Relaxed structures: F-43m ErAuSn(110) on F-43m GaP(110)

2 cells of ErAuSn(110) on 3 of GaP(110), with [001] along [1-1-2]; the film is strained by +0.6% and +0.6% in the plane and −0.4% along its normal. The learned potential PET-MAD placed the film on the substrate, for up to three pairs of terminations. DFT then relaxed up to 6 Å on each side of the interface, with the rest of the substrate held and the rest of the film rigid, and the same atoms of each slab alone.

The interface (20 Au, 20 Er, 30 Ga, 30 P and 20 Sn atoms), relaxed in r2SCAN+rVV10:
120
Lattice="3.8427 5.4344 0 -7.6854 5.4344 0 0 0 56" pbc="T T F"
P -0.006 1.202 7.471
P -3.849 6.637 7.471
P -0.006 6.637 7.471
Ga -1.927 2.338 8.071
Ga -5.77 7.773 8.071
Ga -1.927 7.773 8.071
Ga 0 0.001 9.521
Ga -3.843 5.435 9.521
Ga -0.001 5.435 9.521
P -5.766 4.078 9.607
P -1.923 4.078 9.607
P 1.919 4.078 9.607
P -0.001 1.336 11.498
Ga -1.92 2.704 11.535
P -3.843 6.77 11.498
P -0.001 6.77 11.498
Ga -5.763 8.138 11.535
Ga -1.92 8.138 11.535
Ga 0 0 13.434
P -5.764 4.076 13.434
P -1.921 4.076 13.434
P 1.921 4.076 13.434
Ga -3.843 5.434 13.434
Ga 0 5.434 13.434
P 0 1.359 15.355
Ga -1.921 2.717 15.355
Ga 1.921 2.717 15.355
P -3.843 6.793 15.355
P 0 6.793 15.355
Ga -1.921 8.152 15.355
Ga 0 0 17.277
P -5.764 4.076 17.277
P -1.921 4.076 17.277
P 1.921 4.076 17.277
Ga -3.843 5.434 17.277
Ga 0 5.434 17.277
P 0 1.359 19.198
Ga -1.921 2.717 19.198
Ga 1.921 2.717 19.198
P -3.843 6.793 19.198
P 0 6.793 19.198
Ga -1.921 8.152 19.198
P -1.907 4.113 21.095
Ga -3.865 5.406 21.093
Ga 0.035 5.437 21.113
P -1.932 9.476 21.135
Ga -3.848 10.857 21.123
P 1.925 4.052 21.157
P -0.031 1.373 23.028
Ga -1.866 2.808 23.032
P -3.891 6.735 23.004
P 0.074 6.848 23.01
Ga -1.965 8.03 23.016
Ga 1.909 2.703 23.116
P -2.021 9.489 24.828
P -1.839 4.193 24.935
Ga 3.756 5.433 24.931
Ga 0.179 5.6 24.95
Ga -3.855 5.417 24.968
P 1.93 3.865 25.194
Er -4.674 7.262 27.015
Au 0.22 1.182 27.204
Er -0.445 3.933 27.233
Sn 1.165 6.867 27.228
Sn -2.234 9.558 27.406
Au -3.352 4.159 27.455
Sn 1.317 2.662 29.606
Au 0.415 5.405 29.586
Er 3.241 5.398 29.585
Sn -2.431 5.478 29.61
Au -3.485 8.111 29.558
Er -0.548 8.122 29.643
Au 0.4 1.34 31.925
Er -0.567 4.05 31.924
Au -3.443 4.057 31.925
Er -4.41 6.767 31.924
Sn 1.363 6.774 31.924
Sn -2.479 9.492 31.924
Sn 1.363 2.699 34.254
Sn -2.479 5.416 34.254
Au 0.4 5.416 34.255
Er 3.276 5.409 34.254
Au -3.443 8.133 34.255
Er -0.567 8.126 34.254
Au 0.4 1.34 36.585
Er -0.567 4.05 36.584
Au -3.443 4.057 36.585
Er -4.41 6.767 36.584
Sn 1.363 6.774 36.584
Sn -2.479 9.492 36.584
Sn 1.363 2.699 38.913
Sn -2.479 5.416 38.913
Au 0.4 5.416 38.914
Er 3.276 5.409 38.913
Au -3.443 8.133 38.914
Er -0.567 8.126 38.913
Au 0.4 1.34 41.244
Er -0.567 4.05 41.243
Au -3.443 4.057 41.244
Er -4.41 6.767 41.243
Sn 1.363 6.774 41.243
Sn -2.479 9.492 41.243
Sn 1.363 2.699 43.573
Sn -2.479 5.416 43.573
Au 0.4 5.416 43.574
Er 3.276 5.409 43.573
Au -3.443 8.133 43.574
Er -0.567 8.126 43.573
Au 0.414 1.362 45.928
Au -3.429 4.079 45.928
Er -0.552 4.072 45.961
Er -4.395 6.789 45.961
Sn 1.376 6.796 45.954
Sn -2.466 9.513 45.954
Au 0.326 5.311 48.299
Er 3.288 5.429 48.271
Au -3.517 8.028 48.299
Er -0.555 8.146 48.271
Sn 1.338 2.666 48.473
Sn -2.505 5.383 48.473

The strained slab of F-43m ErAuSn(110) alone (20 Au, 20 Er and 20 Sn atoms), relaxed in r2SCAN+rVV10:
60
Lattice="3.8427 5.4344 0 -7.6854 5.4344 0 0 0 34.56" pbc="T T F"
Sn 1.332 6.696 6.608
Sn -2.511 9.413 6.609
Er -0.566 4.012 6.848
Er -4.41 6.729 6.848
Au 0.364 1.252 6.911
Au -3.478 3.97 6.912
Sn 1.39 2.704 9.113
Sn -2.453 5.421 9.113
Au 0.406 5.387 9.135
Er 3.287 5.386 9.118
Au -3.437 8.104 9.135
Er -0.556 8.103 9.118
Au 0.413 1.323 11.457
Au -3.43 4.04 11.457
Er -0.554 4.033 11.456
Er -4.397 6.75 11.456
Sn 1.377 6.757 11.456
Sn -2.466 9.475 11.456
Sn 1.377 2.682 13.786
Sn -2.466 5.399 13.786
Au 0.413 5.399 13.787
Er 3.289 5.391 13.786
Au -3.43 8.116 13.787
Er -0.554 8.109 13.786
Au 0.413 1.323 16.116
Au -3.43 4.04 16.116
Er -0.554 4.033 16.116
Er -4.397 6.75 16.116
Sn 1.377 6.757 16.115
Sn -2.466 9.475 16.115
Sn 1.377 2.682 18.445
Sn -2.466 5.399 18.445
Au 0.413 5.399 18.446
Er 3.289 5.391 18.445
Au -3.43 8.116 18.446
Er -0.554 8.109 18.445
Au 0.413 1.323 20.776
Au -3.43 4.04 20.776
Er -0.554 4.033 20.775
Er -4.397 6.75 20.775
Sn 1.377 6.757 20.775
Sn -2.466 9.475 20.775
Sn 1.377 2.682 23.105
Sn -2.466 5.399 23.105
Au 0.413 5.399 23.106
Er 3.289 5.391 23.105
Au -3.43 8.116 23.106
Er -0.554 8.109 23.105
Au 0.427 1.345 25.459
Au -3.415 4.062 25.459
Er -0.539 4.055 25.492
Er -4.382 6.772 25.492
Sn 1.39 6.778 25.486
Sn -2.453 9.496 25.486
Au 0.339 5.294 27.831
Er 3.301 5.412 27.803
Au -3.504 8.011 27.831
Er -0.542 8.129 27.803
Sn 1.351 2.649 28.005
Sn -2.492 5.366 28.005
